Relaxed crystal structures

LiDyO2 (P21/c), relaxed in HSE06:
{"group": "P2_1/c", "cell": {"a": 6.236, "b": 6.058, "c": 6.345, "beta": 120.21}, "sites": [["Li", "4e", 0.2003, 0.1614, 0.4209], ["Dy", "4e", 0.2708, 0.6324, 0.5273], ["O", "4e", 0.0509, 0.606, 0.7359], ["O", "4e", 0.4829, 0.1798, 0.14]]}

CsLiLu2O4 (R-3m), relaxed in HSE06:
{"group": "R-3m", "cell": {"a": 3.382, "c": 35.332}, "sites": [["Li", "3a", 0, 0, 0], ["Cs", "3b", 0, 0, 0.5], ["Lu", "6c", 0, 0, 0.2638], ["O", "6c", 0, 0, 0.3708], ["O", "6c", 0, 0, 0.1016]]}

LiLuO2 (Pnma), relaxed in HSE06:
{"group": "Pnma", "cell": {"a": 10.923, "b": 3.297, "c": 5.217}, "sites": [["Li", "4c", 0.9313, 0.25, 0.4039], ["Lu", "4c", 0.14, 0.25, 0.0458], ["O", "4c", 0.9738, 0.25, 0.76], ["O", "4c", 0.7916, 0.25, 0.188]]}

Li7Lu8AgO16 (Cm), relaxed in HSE06:
{"group": "Cm", "cell": {"a": 10.554, "b": 6.63, "c": 10.984, "beta": 90}, "sites": [["Ag", "2a", 0.21, 0, 0.915], ["Li", "2a", 0.6926, 0, 0.9467], ["Li", "2a", 0.0426, 0, 0.4365], ["Li", "2a", 0.5451, 0, 0.4464], ["Li", "4b", 0.2932, 0.261, 0.0849], ["Li", "4b", 0.451, 0.2612, 0.5834], ["Lu", "2a", 0.0235, 0, 0.1495], ["Lu", "2a", 0.5179, 0, 0.1584], ["Lu", "2a", 0.2243, 0, 0.6425], ["Lu", "2a", 0.7229, 0, 0.652], ["Lu", "4b", 0.4709, 0.2489, 0.8701], ["Lu", "4b", 0.2698, 0.2512, 0.3716], ["O", "2a", 0.3922, 0, 0.9905], ["O", "2a", 0.8784, 0, 0.984], ["O", "2a", 0.3648, 0, 0.4834], ["O", "2a", 0.8673, 0, 0.4868], ["O", "4b", 0.1135, 0.2629, 0.0439], ["O", "4b", 0.1275, 0.2526, 0.5358], ["O", "2a", 0.0667, 0, 0.7761], ["O", "2a", 0.5889, 0, 0.8026], ["O", "2a", 0.1551, 0, 0.3013], ["O", "2a", 0.6529, 0, 0.3064], ["O", "4b", 0.4026, 0.2561, 0.2216], ["O", "4b", 0.3374, 0.2475, 0.7192]]}

LiLaO2 (P21/c), relaxed in HSE06:
{"group": "P2_1/c", "cell": {"a": 5.843, "b": 6.177, "c": 5.892, "beta": 101.96}, "sites": [["Li", "4e", 0.1675, 0.6424, 0.1976], ["La", "4e", 0.2975, 0.0707, 0.1987], ["O", "4e", 0.0747, 0.3698, 0.2999], ["O", "4e", 0.5912, 0.261, 0.0139]]}

LiLuO2 (P21/c), relaxed in HSE06:
{"group": "P2_1/c", "cell": {"a": 5.48, "b": 5.745, "c": 5.459, "beta": 103.03}, "sites": [["Li", "4e", 0.1659, 0.6348, 0.1668], ["Lu", "4e", 0.2961, 0.0714, 0.1917], ["O", "4e", 0.0698, 0.3628, 0.2988], ["O", "4e", 0.5765, 0.261, 0.0168]]}

LiLuO2 (Pbca), relaxed in r2SCAN:
{"group": "Pbca", "cell": {"a": 10.282, "b": 6.086, "c": 5.927}, "sites": [["Li", "8c", 0.1244, 0.6888, 0.048], ["Lu", "8c", 0.1254, 0.1338, 0.8769], ["O", "8c", -0.0134, 0.1722, 0.1716], ["O", "8c", 0.2278, 0.0921, 0.5485]]}

LiLuO2 (Pca21), relaxed in r2SCAN:
{"group": "Pca2_1", "cell": {"a": 6.158, "b": 5.335, "c": 5.394}, "sites": [["Li", "4a", 0.634, 0.2525, 0.03], ["Lu", "4a", 0.1019, 0.2481, 1.016], ["O", "4a", 0.1382, 0.0014, 0.3448], ["O", "4a", 0.1311, 0.4871, 0.6789]]}

LiLuO2 (C2/c), relaxed in HSE06:
{"group": "C2/c", "cell": {"a": 6.144, "b": 12.495, "c": 5.866, "beta": 121.74}, "sites": [["Lu", "4e", 0, 0.0568, 0.25], ["Lu", "4e", 0, 0.3182, 0.25], ["Li", "4e", 0, 0.5776, 0.25], ["Li", "4e", 0, 0.7934, 0.25], ["O", "8f", 0.2773, 0.1872, 0.2978], ["O", "8f", 0.2737, 0.4387, 0.3012]]}

LiLuO2 (Pbca), relaxed in HSE06:
{"group": "Pbca", "cell": {"a": 10.296, "b": 6.093, "c": 5.95}, "sites": [["Li", "8c", 0.1247, 0.6896, 0.0494], ["Lu", "8c", 0.1253, 0.1338, 0.8765], ["O", "8c", 0.9863, 0.173, 0.1704], ["O", "8c", 0.2274, 0.0917, 0.5485]]}

Li7Lu7Cd2O16 (Cm), relaxed in HSE06:
{"group": "Cm", "cell": {"a": 10.621, "b": 6.65, "c": 10.995, "beta": 89.81}, "sites": [["Cd", "2a", 0.21, 0, 0.915], ["Li", "2a", 0.702, 0, 0.901], ["Li", "2a", 0.0506, 0, 0.4069], ["Li", "2a", 0.5537, 0, 0.4076], ["Li", "4b", 0.3048, 0.3002, 0.0558], ["Li", "4b", 0.457, 0.2489, 0.5472], ["Cd", "2a", 0.0288, 0, 0.1325], ["Lu", "2a", 0.5258, 0, 0.12], ["Lu", "2a", 0.2324, 0, 0.6087], ["Lu", "2a", 0.7311, 0, 0.6157], ["Lu", "4b", 0.4792, 0.2495, 0.8338], ["Lu", "4b", 0.278, 0.2499, 0.3371], ["O", "2a", 0.4026, 0, 0.9472], ["O", "2a", 0.8831, 0, 0.9422], ["O", "2a", 0.3753, 0, 0.453], ["O", "2a", 0.8743, 0, 0.4531], ["O", "4b", 0.1303, 0.2715, -0.0019], ["O", "4b", 0.1353, 0.2526, 0.5041], ["O", "2a", 0.09, 0, 0.756], ["O", "2a", 0.594, 0, 0.7616], ["O", "2a", 0.1654, 0, 0.2781], ["O", "2a", 0.6639, 0, 0.2668], ["O", "4b", 0.4073, 0.2416, 0.1871], ["O", "4b", 0.3443, 0.2464, 0.6872]]}

LiLuO2 (P21/m), relaxed in HSE06:
{"group": "P2_1/m", "cell": {"a": 5.67, "b": 3.278, "c": 4.767, "beta": 108.33}, "sites": [["Li", "2e", 0.338, 0.25, 0.8627], ["Lu", "2e", 0.209, 0.75, 0.3285], ["O", "2e", 0.0763, 0.75, 0.7691], ["O", "2e", 0.5486, 0.75, 0.7388]]}
